Relaxed structures from a DFT study of interstitial O in amorphous Ga-Zn oxide (Ga:Zn = 1:2)

They can include metastable forms and reference structures, such as a clean host or a free molecule. Learned potentials proposed many of the starting structures, and made any amorphous part.

A periodic cell (Ga24O85Zn48), relaxed in r2SCAN:
157
Lattice="12.6149 0 0 0 12.6149 0 0 0 12.6149" pbc="T T T"
Zn 6.489 1.395 0.059
Zn 4.041 5.855 0.248
Ga 1.09 7.038 0.267
O 11.166 0.526 0.586
O 4.412 12.367 0.695
Zn 11.936 2.352 0.808
Zn 6.86 4.422 0.841
O 0.973 3.329 0.868
O 1.313 12.474 0.896
O 8.262 0.743 1.035
O 8.86 4.905 0.993
Zn 10.327 6.619 1.013
O 9.076 8.076 1.141
O 4.286 9.186 1.117
O 12.175 7.312 1.214
O 5.578 5.666 1.314
O 2.458 6.545 1.385
Ga 8.094 11.499 1.515
Ga 2.918 0.048 1.694
Zn 5.06 10.757 1.659
O 5.809 2.086 1.84
Zn 12.321 12.538 1.931
Zn 3.234 8.248 2.322
O 6.883 2.984 2.35
O 9.37 10.664 2.512
O 6.58 11.342 2.547
O 3.015 1.743 2.561
Ga 1.478 2.787 2.555
O 12.463 1.914 2.739
Ga 12.561 8.153 2.784
Ga 9.405 8.773 2.78
O 1.516 9.038 2.833
Zn 8.779 5.084 2.923
Zn 8.295 1.907 3.068
O 2.972 11.498 3.099
Zn 5.208 5.558 3.158
O 10.187 6.355 3.228
Ga 4.673 2.146 3.331
Zn 2.115 5.974 3.253
O 11.133 9.008 3.476
O 1.642 4.202 3.698
O 3.797 6.881 3.679
O 12.421 11.854 3.71
Zn 10.736 10.933 3.818
O 7.104 5.698 3.882
Zn 1.378 10.641 3.859
O 4.634 3.84 4.032
O 9.012 3.501 4.114
O 0.419 6.81 4.075
O 8.598 0.478 4.197
Zn 6.929 12.126 4.24
O 8.416 8.567 4.375
O 5.231 0.728 4.468
Zn 12.306 1.018 4.474
Ga 11.341 6.158 4.61
Zn 3.857 11.892 4.718
Ga 7.249 7.255 4.848
O 11.646 4.372 5.139
Zn 3.805 8.001 5.24
Ga 0.834 3.882 5.312
O 1.044 2.055 5.36
O 3.847 9.988 5.39
Ga 10.24 3.208 5.469
Zn 7.697 4.465 5.488
Zn 0.68 7.935 5.74
O 5.765 7.968 5.667
O 0.721 9.902 5.74
O 10.948 1.532 5.795
O 10.327 11.004 5.76
Zn 9.428 0.194 5.894
Ga 4.768 3.846 5.878
Zn 8.707 9.826 5.895
O 7.185 11.072 5.859
O 6.459 3.098 6.15
Zn 5.655 9.898 6.091
O 11.277 7.186 6.154
O 2.787 12.377 6.269
Zn 5.278 1.191 6.377
O 3.773 2.441 6.445
O 7.7 6.279 6.439
O 2.386 7.406 6.449
Ga 2.253 1.448 6.63
O 4.504 5.439 6.706
Zn 2.419 10.513 6.732
Ga 11.885 10.575 6.729
O 1.442 4.649 6.815
O 9.191 3.762 6.895
Zn 9.328 7.101 7.089
Ga 2.773 5.839 7.285
Zn 5.889 6.702 7.291
Zn 7.794 2.432 7.444
Zn 12.056 1.403 7.516
O 8.473 0.562 7.557
O 8.721 8.893 7.649
O 0.004 12.073 7.571
Zn 7.069 11.667 7.866
O 5.62 0.344 7.983
O 5.77 10.138 8.008
O 1.271 1.95 8.105
Zn 11.758 7.438 8.069
O 11.435 9.412 8.082
O 2.712 9.644 8.396
Zn 10.086 4.33 8.597
O 10.646 2.011 8.735
Zn 1.139 3.95 8.717
O 10.149 6.38 8.651
O 5.384 7.729 8.833
Ga 4.434 9.359 8.95
Zn 7.148 8.905 8.984
Ga 9.761 9.857 9.037
Ga 9.496 0.65 9.127
O 2.67 5.367 9.079
O 10.373 11.632 9.054
O 7.075 2.444 9.209
O 11.899 4.273 9.319
O 7.988 10.672 9.417
Ga 12.153 11.848 9.372
Ga 5.581 1.386 9.474
O 4.088 2.385 9.62
O 0.296 7.293 9.564
Zn 2.345 1.562 9.798
Zn 2.235 10.64 9.949
O 5.877 5.067 9.982
Zn 4.108 4.278 10.085
Zn 11.861 2.526 10.304
O 8.855 4.522 10.261
Zn 2.177 6.854 10.315
Zn 9.338 6.926 10.327
Ga 7.145 3.843 10.363
O 12.33 0.659 10.489
Zn 12.041 5.774 10.496
O 0.377 10.664 10.494
O 1.247 2.977 10.588
Zn 5.821 6.892 10.608
O 10.225 8.878 10.597
Zn 12.32 8.857 10.604
O 2.589 12.456 10.614
O 7.602 7.801 10.676
O 4.145 10.101 10.667
O 8.859 0.622 10.844
O 5.962 0.351 11.028
Zn 7.556 11.721 10.966
O 3.993 7.079 11.298
Zn 4.3 11.969 11.422
O 1.017 5.637 11.673
O 10.533 5.991 11.734
O 1.545 8.397 11.724
Zn 0.89 12.442 11.713
Ga 1.812 3.974 11.995
O 3.588 4.195 11.985
Ga 9.559 4.394 11.975
Zn 3.531 8.831 12.04
O 10.529 2.812 12.086
O 7.156 3.139 12.066
Zn 8.606 8.94 12.062
Ga 9.643 1.091 12.405
O 7.845 10.658 12.52

A periodic cell (Ga24O85Zn48), relaxed in HSE06:
157
Lattice="12.6149 0 0 0 12.6149 0 0 0 12.6149" pbc="T T T"
Zn 6.528 1.423 0.068
Zn 4.038 5.846 0.246
Ga 1.089 7.029 0.269
O 11.16 0.538 0.579
O 4.384 12.3 0.702
Zn 11.922 2.365 0.811
O 0.975 3.323 0.851
Zn 6.875 4.432 0.86
O 1.31 12.489 0.867
O 8.264 0.726 0.996
O 8.872 4.91 1.006
Zn 10.321 6.621 1.008
O 4.299 9.154 1.112
O 12.173 7.289 1.21
O 9.066 8.069 1.152
O 5.564 5.646 1.324
O 2.453 6.539 1.382
Ga 8.092 11.513 1.517
Zn 5.143 10.709 1.577
Ga 2.903 0.027 1.685
O 5.845 2.069 1.882
Zn 12.331 12.543 1.903
O 6.89 2.967 2.346
Zn 3.221 8.244 2.316
O 3.028 1.736 2.529
Ga 1.493 2.779 2.527
O 9.372 10.661 2.482
O 6.588 11.337 2.555
O 12.475 1.922 2.72
Ga 12.543 8.13 2.776
Ga 9.402 8.78 2.778
O 1.491 9.02 2.816
Zn 8.795 5.115 2.939
O 2.833 11.531 3.117
Zn 8.295 1.968 3.164
Zn 5.211 5.539 3.174
Zn 2.115 5.968 3.248
Ga 4.666 2.123 3.343
O 10.207 6.368 3.255
O 11.133 9.014 3.458
O 1.642 4.189 3.675
O 3.793 6.879 3.673
O 12.367 11.87 3.687
Zn 1.281 10.618 3.833
Zn 10.704 10.934 3.816
O 7.113 5.726 3.881
O 4.636 3.808 4.046
O 9.047 3.54 4.139
O 0.424 6.811 4.074
O 8.59 0.476 4.196
Zn 6.908 12.146 4.249
Zn 12.275 1.038 4.443
O 8.414 8.585 4.37
O 5.186 0.696 4.489
Ga 11.359 6.159 4.63
Zn 3.837 11.831 4.646
Ga 7.254 7.274 4.844
O 11.662 4.375 5.151
Zn 3.81 7.985 5.241
O 1.045 2.041 5.333
Ga 0.844 3.872 5.287
O 3.864 9.986 5.381
Ga 10.252 3.232 5.508
Zn 7.733 4.517 5.519
Zn 0.697 7.939 5.739
O 5.764 7.961 5.664
O 0.733 9.92 5.745
O 10.945 1.546 5.789
O 10.332 11.01 5.762
Zn 9.426 0.203 5.893
Ga 4.816 3.795 5.893
Zn 8.706 9.84 5.898
O 7.179 11.073 5.859
O 6.515 3.168 6.133
Zn 5.668 9.879 6.105
O 11.314 7.19 6.168
O 2.951 12.441 6.338
O 7.723 6.325 6.436
O 2.395 7.386 6.449
Zn 4.944 0.926 6.457
O 3.755 2.457 6.482
Ga 2.221 1.477 6.625
O 4.514 5.408 6.695
Zn 2.448 10.54 6.709
Ga 11.886 10.578 6.729
O 1.457 4.626 6.79
O 9.2 3.764 6.921
Zn 9.346 7.131 7.099
Ga 2.787 5.807 7.261
Zn 5.881 6.684 7.28
Zn 7.73 2.411 7.422
Zn 12.039 1.392 7.514
O 8.479 0.57 7.555
O 0.021 12.07 7.56
O 8.736 8.917 7.658
Zn 7.09 11.665 7.867
O 5.649 0.332 8.043
O 5.783 10.137 8.015
O 1.25 1.953 8.097
Zn 11.758 7.456 8.098
O 11.441 9.424 8.079
O 2.744 9.671 8.37
Zn 10.074 4.35 8.612
O 10.653 2 8.739
Zn 1.127 3.96 8.704
O 10.149 6.401 8.662
O 5.401 7.738 8.821
Ga 4.447 9.361 8.949
Zn 7.162 8.918 8.993
Ga 9.771 9.868 9.047
O 10.384 11.639 9.029
Ga 9.498 0.65 9.119
O 2.664 5.36 9.058
O 7.082 2.448 9.221
O 11.894 4.278 9.317
O 8.002 10.684 9.429
Ga 12.157 11.848 9.361
Ga 5.596 1.397 9.505
O 4.097 2.382 9.62
O 0.297 7.3 9.589
Zn 2.349 1.575 9.791
Zn 2.253 10.652 9.924
O 5.876 5.064 9.982
Zn 4.105 4.276 10.077
Zn 11.864 2.522 10.292
O 8.851 4.534 10.27
Zn 2.172 6.835 10.315
Zn 9.351 6.953 10.341
Ga 7.15 3.853 10.359
O 12.338 0.653 10.473
Zn 12.039 5.771 10.502
O 0.395 10.667 10.47
O 1.244 2.981 10.577
Zn 5.815 6.89 10.589
O 10.232 8.895 10.604
Zn 12.331 8.866 10.637
O 2.602 12.463 10.593
O 7.601 7.809 10.683
O 4.141 10.095 10.661
O 8.875 0.61 10.834
Zn 7.563 11.727 10.982
O 5.964 0.367 11.058
O 3.985 7.071 11.289
Zn 4.301 11.976 11.417
O 1.019 5.634 11.673
O 10.525 5.988 11.734
O 1.534 8.401 11.75
Zn 0.903 12.423 11.685
Ga 1.808 3.97 11.983
O 3.576 4.194 11.974
Ga 9.549 4.397 11.979
Zn 3.527 8.821 12.033
O 10.517 2.82 12.089
O 7.169 3.168 12.066
Zn 8.557 8.938 12.087
Ga 9.647 1.093 12.393
O 7.78 10.648 12.541

A periodic cell (Ga24O85Zn48, charge -1, net moment 1 μB), relaxed in r2SCAN:
157
Lattice="12.6149 0 0 0 12.6149 0 0 0 12.6149" pbc="T T T"
Ga 1.228 7.192 0.145
Zn 4.107 5.713 0.249
Zn 5.926 0.73 0.405
O 4.165 12.318 0.596
O 7.836 0.477 0.808
O 1.017 0.074 0.923
Zn 10.571 6.601 0.914
O 0.706 3.62 0.959
Zn 6.589 3.771 1.008
O 12.295 7.515 1.055
O 9.16 7.922 1.106
Zn 11.36 3.154 1.241
O 9.97 4.642 1.206
O 5.686 5.395 1.234
O 4.425 9.129 1.199
O 2.512 6.587 1.319
O 10.264 1.354 1.391
Ga 7.898 11.288 1.426
O 5.439 2.22 1.507
Ga 2.696 0.184 1.633
Zn 11.985 0.498 1.839
Zn 4.706 10.824 1.883
Zn 3.217 8.26 2.309
O 2.883 1.826 2.531
Ga 1.384 2.934 2.524
O 9.2 10.534 2.452
O 6.393 11.38 2.51
O 7.365 2.89 2.609
Ga 12.606 8.251 2.705
Zn 8.915 1.684 2.815
Ga 9.475 8.623 2.781
O 1.555 9.158 2.785
O 12.347 2.202 2.882
Zn 9.045 5.071 2.886
O 2.933 11.565 2.985
Zn 5.291 5.651 3.059
Ga 4.667 2.163 3.169
Zn 2.135 5.983 3.168
O 10.226 6.538 3.338
O 11.188 9.146 3.358
O 12.264 12.024 3.521
O 3.846 6.856 3.611
O 7.232 5.632 3.728
Zn 1.2 10.789 3.733
Zn 10.57 11.062 3.7
O 1.76 4.231 3.767
O 0.496 6.868 3.917
O 9.253 3.439 4.049
O 4.869 3.824 3.989
Zn 6.984 12.186 4.143
O 8.739 0.36 4.157
O 5.195 0.742 4.34
Zn 7.276 3.683 4.432
O 8.449 8.498 4.366
Zn 12.279 1.073 4.51
Ga 11.457 6.255 4.638
Zn 3.826 11.899 4.654
Ga 7.356 7.106 4.838
O 11.697 4.465 5.188
Zn 3.863 8.005 5.165
Ga 0.865 3.901 5.34
O 3.868 10.008 5.336
O 1.035 2.071 5.418
O 5.813 7.948 5.503
Ga 10.268 3.303 5.567
Zn 0.837 8.017 5.652
O 0.751 10.001 5.667
O 10.335 11 5.719
Zn 8.708 9.817 5.814
O 7.192 11.107 5.793
Zn 9.45 0.222 5.932
O 10.957 1.585 5.855
Ga 4.804 3.824 5.858
Zn 5.712 9.872 5.97
O 6.486 2.962 6.05
O 11.629 7.348 6.09
O 2.783 12.389 6.21
Zn 5.313 1.169 6.279
O 3.799 2.434 6.414
O 2.489 7.387 6.403
O 7.617 6.266 6.475
Ga 2.279 1.454 6.65
O 4.534 5.397 6.689
Zn 2.437 10.547 6.736
Ga 11.884 10.566 6.692
O 1.5 4.622 6.858
O 9.269 3.772 7.004
Zn 5.864 6.759 7.18
Ga 2.821 5.822 7.292
Zn 9.057 7.03 7.328
Zn 7.822 2.562 7.447
Zn 12.082 1.396 7.542
O 8.464 0.624 7.563
O 8.677 8.931 7.611
O 12.611 12.051 7.581
Zn 7.044 11.678 7.805
O 5.595 0.347 7.927
O 5.754 10.066 7.912
Zn 11.806 7.445 7.971
O 1.314 1.903 8.15
O 11.417 9.449 8.105
O 2.664 9.632 8.398
Zn 10.206 4.274 8.605
O 10.245 6.392 8.585
O 10.709 1.991 8.793
Zn 1.206 3.896 8.756
O 5.31 7.64 8.786
Ga 4.4 9.308 8.854
Zn 7.09 8.933 8.987
Ga 9.661 9.922 8.968
Ga 9.486 0.686 9.146
O 2.744 5.346 9.098
O 10.345 11.656 9.06
O 7.053 2.427 9.242
O 11.987 4.275 9.324
O 7.914 10.725 9.372
Ga 12.144 11.818 9.376
Ga 5.557 1.333 9.462
O 0.311 7.36 9.532
O 4.024 2.264 9.673
Zn 2.27 1.413 9.886
Zn 4.055 4.121 10.237
O 8.886 4.615 10.164
Zn 9.292 6.858 10.235
Zn 2.117 10.158 10.204
Zn 2.272 6.857 10.277
Zn 12.011 8.871 10.315
Zn 11.884 2.476 10.396
O 5.863 4.819 10.432
Zn 12.074 5.819 10.431
O 12.363 0.584 10.536
Ga 7.299 3.75 10.457
Zn 5.862 6.742 10.522
O 10.057 8.883 10.51
O 0.241 10.567 10.548
O 1.255 2.933 10.643
O 7.564 7.73 10.563
O 4.241 9.953 10.615
O 2.494 12.222 10.582
O 8.853 0.632 10.86
O 5.875 0.251 11
Zn 7.588 11.728 11.007
O 4.112 6.93 11.326
Zn 4.244 11.815 11.25
O 1.049 5.735 11.617
O 10.513 6.054 11.61
O 1.893 8.471 11.59
Zn 0.896 12.263 11.723
O 10.615 2.816 11.89
Ga 9.634 4.392 11.921
Ga 1.653 4.008 12.056
O 3.445 4.075 12.109
Zn 3.908 8.694 12.071
Zn 8.582 8.794 12.053
O 7.918 3.22 12.225
Ga 9.13 1.539 12.434
O 7.69 10.443 12.433

A periodic cell (Ga24O85Zn48, charge -1, net moment 1 μB), relaxed in HSE06:
157
Lattice="12.6149 0 0 0 12.6149 0 0 0 12.6149" pbc="T T T"
Ga 1.224 7.182 0.144
Zn 4.096 5.716 0.24
Zn 5.934 0.732 0.417
O 4.17 12.321 0.602
O 7.851 0.476 0.807
O 1.03 0.07 0.918
O 0.716 3.603 0.947
Zn 10.562 6.605 0.909
Zn 6.574 3.78 0.987
O 12.294 7.507 1.051
O 9.152 7.92 1.12
Zn 11.364 3.158 1.232
O 9.972 4.646 1.205
O 5.672 5.399 1.231
O 4.413 9.131 1.19
O 2.502 6.584 1.319
O 10.27 1.36 1.385
Ga 7.908 11.293 1.432
O 5.479 2.213 1.544
Ga 2.702 0.183 1.634
Zn 11.997 0.496 1.831
Zn 4.718 10.821 1.867
Zn 3.209 8.258 2.296
O 2.89 1.826 2.523
Ga 1.391 2.93 2.513
O 9.202 10.533 2.46
O 6.401 11.379 2.504
O 7.369 2.9 2.602
Ga 12.6 8.239 2.697
Zn 8.921 1.675 2.813
Ga 9.466 8.625 2.786
O 1.541 9.151 2.776
O 12.359 2.197 2.869
Zn 9.064 5.071 2.901
O 2.927 11.568 2.984
Zn 5.293 5.651 3.057
Ga 4.666 2.162 3.177
Zn 2.134 5.984 3.173
O 11.185 9.132 3.347
O 10.232 6.534 3.361
O 12.261 12.024 3.51
O 3.843 6.864 3.604
O 7.227 5.638 3.734
Zn 1.195 10.785 3.716
Zn 10.59 11.037 3.703
O 1.751 4.228 3.753
O 0.493 6.87 3.913
O 4.866 3.82 3.997
O 9.245 3.438 4.053
Zn 6.974 12.182 4.147
O 8.713 0.377 4.167
O 5.184 0.742 4.349
Zn 7.275 3.698 4.445
O 8.448 8.492 4.371
Zn 12.28 1.079 4.497
Ga 11.469 6.251 4.646
Zn 3.812 11.902 4.653
Ga 7.354 7.106 4.843
O 11.702 4.458 5.182
Zn 3.868 7.999 5.166
Ga 0.866 3.891 5.328
O 3.874 10.007 5.332
O 1.043 2.066 5.406
O 5.814 7.941 5.511
Ga 10.27 3.303 5.561
Zn 0.838 8.019 5.65
O 0.746 10.004 5.672
O 10.34 10.998 5.717
O 10.961 1.588 5.843
Zn 8.706 9.821 5.816
O 7.186 11.099 5.794
Zn 9.454 0.224 5.926
Ga 4.803 3.821 5.861
Zn 5.708 9.863 5.987
O 6.481 2.967 6.057
O 11.652 7.326 6.103
O 2.792 12.395 6.222
Zn 5.301 1.179 6.289
O 3.792 2.441 6.416
O 2.489 7.377 6.397
O 7.62 6.271 6.475
Ga 2.278 1.457 6.643
O 4.527 5.388 6.694
Zn 2.444 10.543 6.726
Ga 11.882 10.566 6.698
O 1.503 4.612 6.84
O 9.281 3.76 7.002
Zn 5.859 6.744 7.179
Ga 2.813 5.813 7.282
Zn 9.052 7.05 7.324
Zn 12.079 1.388 7.537
Zn 7.824 2.559 7.45
O 8.476 0.623 7.566
O 8.677 8.941 7.62
O 12.597 12.046 7.591
Zn 7.046 11.68 7.805
O 5.611 0.36 7.933
O 5.751 10.076 7.923
Zn 11.786 7.455 7.988
O 1.314 1.901 8.138
O 11.407 9.453 8.103
O 2.681 9.627 8.39
Zn 10.198 4.291 8.607
O 10.227 6.399 8.586
Zn 1.197 3.894 8.744
O 10.715 1.977 8.792
O 5.34 7.657 8.786
Ga 4.409 9.31 8.861
Zn 7.095 8.944 9
Ga 9.662 9.921 8.98
Ga 9.493 0.681 9.147
O 2.733 5.349 9.086
O 10.344 11.651 9.075
O 7.055 2.436 9.248
O 11.983 4.275 9.319
O 7.919 10.731 9.378
Ga 12.136 11.819 9.384
Ga 5.569 1.337 9.469
O 0.293 7.362 9.548
O 4.038 2.265 9.672
Zn 2.282 1.423 9.873
Zn 4.06 4.122 10.233
O 8.887 4.617 10.172
Zn 9.297 6.866 10.245
Zn 2.127 10.182 10.179
Zn 2.259 6.85 10.28
Zn 12.014 8.877 10.342
Zn 11.881 2.471 10.391
O 5.87 4.82 10.433
Zn 12.071 5.811 10.434
O 12.353 0.576 10.545
Ga 7.305 3.756 10.457
Zn 5.864 6.742 10.521
O 10.06 8.888 10.518
O 0.253 10.57 10.54
O 1.253 2.93 10.636
O 7.568 7.733 10.579
O 4.231 9.961 10.613
O 2.498 12.233 10.582
O 8.86 0.641 10.859
O 5.878 0.257 11.004
Zn 7.599 11.736 11.014
O 4.109 6.934 11.318
Zn 4.246 11.825 11.256
O 1.045 5.726 11.621
O 10.508 6.048 11.612
O 1.879 8.462 11.596
Zn 0.899 12.262 11.717
O 10.611 2.821 11.89
Ga 9.632 4.391 11.924
Ga 1.653 4 12.045
O 3.439 4.077 12.099
Zn 3.888 8.695 12.062
Zn 8.565 8.794 12.066
O 7.92 3.228 12.22
Ga 9.138 1.543 12.432
O 7.7 10.454 12.443

A periodic cell (Ga24O85Zn48, charge -2), relaxed in r2SCAN:
157
Lattice="12.6149 0 0 0 12.6149 0 0 0 12.6149" pbc="T T T"
Ga 1.232 7.183 0.161
Zn 5.848 0.767 0.303
Zn 4.165 5.692 0.261
O 4.125 12.235 0.57
O 7.757 0.467 0.778
O 1.016 0.073 0.943
Zn 10.576 6.601 0.933
O 0.732 3.609 0.977
Zn 6.52 3.609 1.08
O 12.298 7.521 1.065
O 9.166 7.926 1.102
O 5.109 2.244 1.187
O 9.978 4.644 1.231
O 5.737 5.34 1.245
O 4.446 9.102 1.208
Zn 11.368 3.153 1.288
O 2.525 6.578 1.32
O 10.196 1.366 1.446
Ga 7.84 11.286 1.401
Ga 2.723 0.236 1.649
Zn 11.971 0.52 1.839
Zn 4.677 10.816 1.893
Zn 3.208 8.261 2.308
O 9.192 10.55 2.38
Ga 1.44 2.899 2.536
O 6.386 11.307 2.545
O 2.894 1.793 2.618
Ga 12.588 8.277 2.715
O 7.048 2.655 2.846
Ga 9.482 8.674 2.758
O 1.548 9.17 2.774
Zn 8.789 1.713 2.869
O 12.351 2.218 2.882
Zn 9.064 5.094 2.91
Ga 5.077 2.187 3.029
O 2.935 11.553 2.972
Zn 5.287 5.62 3.055
Zn 2.141 5.981 3.17
O 10.257 6.553 3.338
O 11.181 9.204 3.347
O 12.231 12.04 3.524
O 3.853 6.861 3.611
O 7.256 5.647 3.721
Zn 1.181 10.821 3.694
Zn 10.464 11.18 3.694
O 1.714 4.249 3.765
O 0.504 6.896 3.924
O 9.271 3.44 4.041
O 4.816 3.839 3.954
O 8.849 0.248 4.125
Zn 7.024 12.162 4.143
O 5.285 0.724 4.319
O 8.461 8.518 4.35
Zn 12.268 1.091 4.504
Zn 7.311 3.718 4.471
Ga 11.474 6.269 4.647
Zn 3.839 11.962 4.611
Ga 7.364 7.128 4.819
Zn 3.872 8.029 5.148
O 11.692 4.489 5.223
Ga 0.857 3.913 5.345
O 3.888 10.032 5.318
O 1.003 2.084 5.451
O 5.824 7.964 5.495
Ga 10.267 3.314 5.568
Zn 0.85 8.038 5.65
O 0.759 10.017 5.661
O 10.34 11 5.742
Ga 4.775 3.824 5.801
Zn 8.735 9.803 5.825
O 7.226 11.1 5.809
O 10.949 1.594 5.866
Zn 9.457 0.222 5.958
Zn 5.72 9.893 5.962
O 6.475 2.999 6.076
O 11.64 7.367 6.098
Zn 5.336 1.197 6.238
O 2.783 12.407 6.176
O 3.808 2.442 6.443
O 2.502 7.402 6.396
O 7.621 6.274 6.454
Ga 2.286 1.468 6.64
O 4.526 5.395 6.664
Zn 2.457 10.565 6.702
Ga 11.896 10.57 6.692
O 1.497 4.634 6.863
O 9.266 3.773 7.013
Zn 5.857 6.749 7.152
Ga 2.825 5.832 7.282
Zn 9.05 7.008 7.341
Zn 12.092 1.405 7.54
Zn 7.804 2.579 7.467
O 8.471 0.639 7.578
O 8.688 8.915 7.619
O 12.611 12.056 7.594
Zn 7.049 11.683 7.802
O 5.608 0.36 7.887
O 5.755 10.065 7.912
Zn 11.801 7.447 7.978
O 11.422 9.455 8.11
O 1.323 1.906 8.152
O 2.666 9.648 8.369
Zn 10.206 4.25 8.622
O 10.242 6.381 8.596
O 10.721 1.992 8.809
Zn 1.209 3.899 8.759
O 5.309 7.629 8.766
Ga 4.394 9.293 8.834
Zn 7.093 8.933 8.977
Ga 9.67 9.922 8.97
O 2.748 5.359 9.09
O 10.35 11.659 9.081
Ga 9.492 0.692 9.164
O 7.063 2.411 9.274
O 11.991 4.274 9.332
Ga 5.55 1.326 9.433
O 7.923 10.725 9.361
Ga 12.151 11.821 9.39
O 0.304 7.356 9.537
O 4.027 2.264 9.662
Zn 2.274 1.418 9.884
Zn 4.066 4.125 10.213
O 8.893 4.585 10.192
Zn 9.292 6.844 10.249
Zn 2.113 10.149 10.182
Zn 2.287 6.835 10.305
Zn 12.014 8.867 10.324
Zn 11.89 2.473 10.422
O 5.88 4.816 10.399
Zn 12.066 5.818 10.439
Ga 7.3 3.731 10.501
Zn 5.868 6.737 10.508
O 7.567 7.727 10.549
O 10.059 8.882 10.515
O 12.364 0.578 10.56
O 1.256 2.933 10.648
O 4.22 9.925 10.597
O 0.247 10.559 10.554
O 2.482 12.217 10.553
O 5.856 0.207 10.938
O 8.86 0.632 10.88
Zn 7.584 11.731 10.997
Zn 4.222 11.782 11.241
O 4.138 6.927 11.34
O 1.03 5.734 11.628
O 10.507 6.048 11.626
O 1.899 8.452 11.591
Zn 0.92 12.273 11.743
O 10.632 2.807 11.926
Ga 9.642 4.377 11.954
Ga 1.652 4.007 12.068
O 3.433 4.133 12.052
Zn 3.914 8.689 12.082
Zn 8.585 8.796 12.05
O 7.93 3.211 12.275
O 7.657 10.428 12.408
Ga 9.108 1.53 12.473

A periodic cell (Ga24O85Zn48, charge -2), relaxed in HSE06:
157
Lattice="12.6149 0 0 0 12.6149 0 0 0 12.6149" pbc="T T T"
Ga 1.227 7.17 0.162
Zn 5.844 0.764 0.306
Zn 4.156 5.69 0.252
O 4.122 12.238 0.569
O 7.757 0.464 0.768
O 1.019 0.057 0.936
Zn 10.567 6.604 0.931
O 0.731 3.596 0.962
Zn 6.515 3.612 1.081
O 12.295 7.512 1.063
O 9.157 7.925 1.115
O 5.12 2.236 1.21
O 9.972 4.648 1.23
O 5.726 5.338 1.244
O 4.43 9.106 1.196
Zn 11.365 3.157 1.278
O 2.515 6.574 1.321
O 10.192 1.37 1.438
Ga 7.844 11.293 1.405
Ga 2.719 0.235 1.646
Zn 11.976 0.518 1.83
Zn 4.68 10.815 1.879
Zn 3.2 8.258 2.294
O 9.187 10.552 2.389
Ga 1.435 2.897 2.522
O 6.388 11.309 2.538
O 2.876 1.791 2.599
Ga 12.581 8.267 2.707
Ga 9.471 8.679 2.762
O 1.533 9.165 2.761
Zn 8.803 1.722 2.881
O 12.349 2.215 2.866
O 7.059 2.667 2.851
Zn 9.077 5.097 2.924
Ga 5.112 2.19 3.044
O 2.933 11.556 2.968
Zn 5.291 5.623 3.055
Zn 2.139 5.982 3.175
O 11.175 9.196 3.332
O 10.265 6.547 3.358
O 12.228 12.043 3.514
O 3.849 6.869 3.604
O 1.7 4.248 3.749
O 7.254 5.656 3.727
Zn 1.177 10.818 3.671
Zn 10.482 11.16 3.695
O 0.5 6.901 3.921
O 4.828 3.837 3.964
O 8.837 0.259 4.132
O 9.273 3.448 4.058
Zn 7.024 12.152 4.144
O 5.289 0.727 4.324
O 8.462 8.513 4.355
Zn 12.267 1.102 4.49
Zn 7.314 3.729 4.477
Zn 3.831 11.969 4.604
Ga 11.486 6.264 4.655
Ga 7.364 7.129 4.825
Zn 3.877 8.024 5.149
O 11.699 4.483 5.223
Ga 0.861 3.904 5.332
O 3.897 10.033 5.31
O 1.013 2.08 5.435
O 5.826 7.957 5.502
Ga 10.274 3.317 5.576
Zn 0.851 8.039 5.65
O 0.754 10.018 5.667
O 10.346 10.997 5.74
Ga 4.78 3.824 5.806
Zn 8.736 9.806 5.83
O 7.224 11.091 5.81
O 10.957 1.599 5.86
Zn 9.468 0.223 5.954
Zn 5.717 9.884 5.976
O 6.476 3.005 6.082
O 11.66 7.346 6.11
Zn 5.329 1.209 6.245
O 2.8 12.416 6.183
O 3.805 2.449 6.44
O 2.503 7.391 6.391
O 7.625 6.279 6.455
Ga 2.289 1.472 6.629
O 4.521 5.389 6.669
Zn 2.466 10.565 6.685
Ga 11.896 10.569 6.697
O 1.503 4.624 6.846
O 9.277 3.764 7.02
Zn 5.855 6.736 7.153
Ga 2.818 5.823 7.274
Zn 9.047 7.025 7.339
Zn 12.092 1.396 7.541
Zn 7.807 2.576 7.473
O 8.485 0.639 7.58
O 8.689 8.923 7.629
O 12.599 12.05 7.603
Zn 7.053 11.684 7.801
O 5.626 0.373 7.89
O 5.754 10.075 7.92
Zn 11.782 7.456 7.994
O 1.326 1.905 8.137
O 11.412 9.459 8.108
O 2.685 9.645 8.355
Zn 10.198 4.267 8.632
O 10.225 6.386 8.6
Zn 1.201 3.897 8.748
O 10.727 1.978 8.81
O 5.339 7.647 8.767
Ga 4.403 9.296 8.837
Zn 7.097 8.943 8.99
Ga 9.672 9.921 8.982
O 2.738 5.362 9.078
O 10.348 11.654 9.093
Ga 9.499 0.686 9.167
O 7.062 2.419 9.28
O 11.987 4.272 9.33
Ga 5.559 1.328 9.436
O 7.927 10.73 9.367
Ga 12.144 11.82 9.396
O 0.286 7.356 9.552
O 4.037 2.263 9.657
Zn 2.281 1.425 9.87
Zn 2.122 10.175 10.148
Zn 4.069 4.122 10.209
O 8.89 4.588 10.204
Zn 2.275 6.826 10.31
Zn 9.298 6.853 10.26
Zn 11.886 2.466 10.421
O 5.884 4.815 10.395
Zn 12.065 5.81 10.444
Zn 12.018 8.869 10.353
Ga 7.302 3.734 10.503
Zn 5.868 6.736 10.508
O 10.062 8.886 10.523
O 0.258 10.559 10.542
O 2.483 12.226 10.549
O 12.357 0.569 10.565
O 1.253 2.928 10.641
O 7.57 7.728 10.566
O 4.207 9.929 10.593
O 5.853 0.211 10.938
O 8.867 0.639 10.88
Zn 7.591 11.739 11.005
Zn 4.22 11.788 11.242
O 4.135 6.928 11.334
O 1.029 5.724 11.632
O 10.503 6.042 11.629
O 1.883 8.439 11.598
Zn 0.919 12.263 11.736
O 10.625 2.812 11.926
O 3.426 4.13 12.044
Ga 9.637 4.375 11.958
Ga 1.65 3.998 12.058
Zn 3.889 8.688 12.071
Zn 8.566 8.795 12.064
O 7.927 3.213 12.273
O 7.665 10.438 12.416
Ga 9.105 1.534 12.472
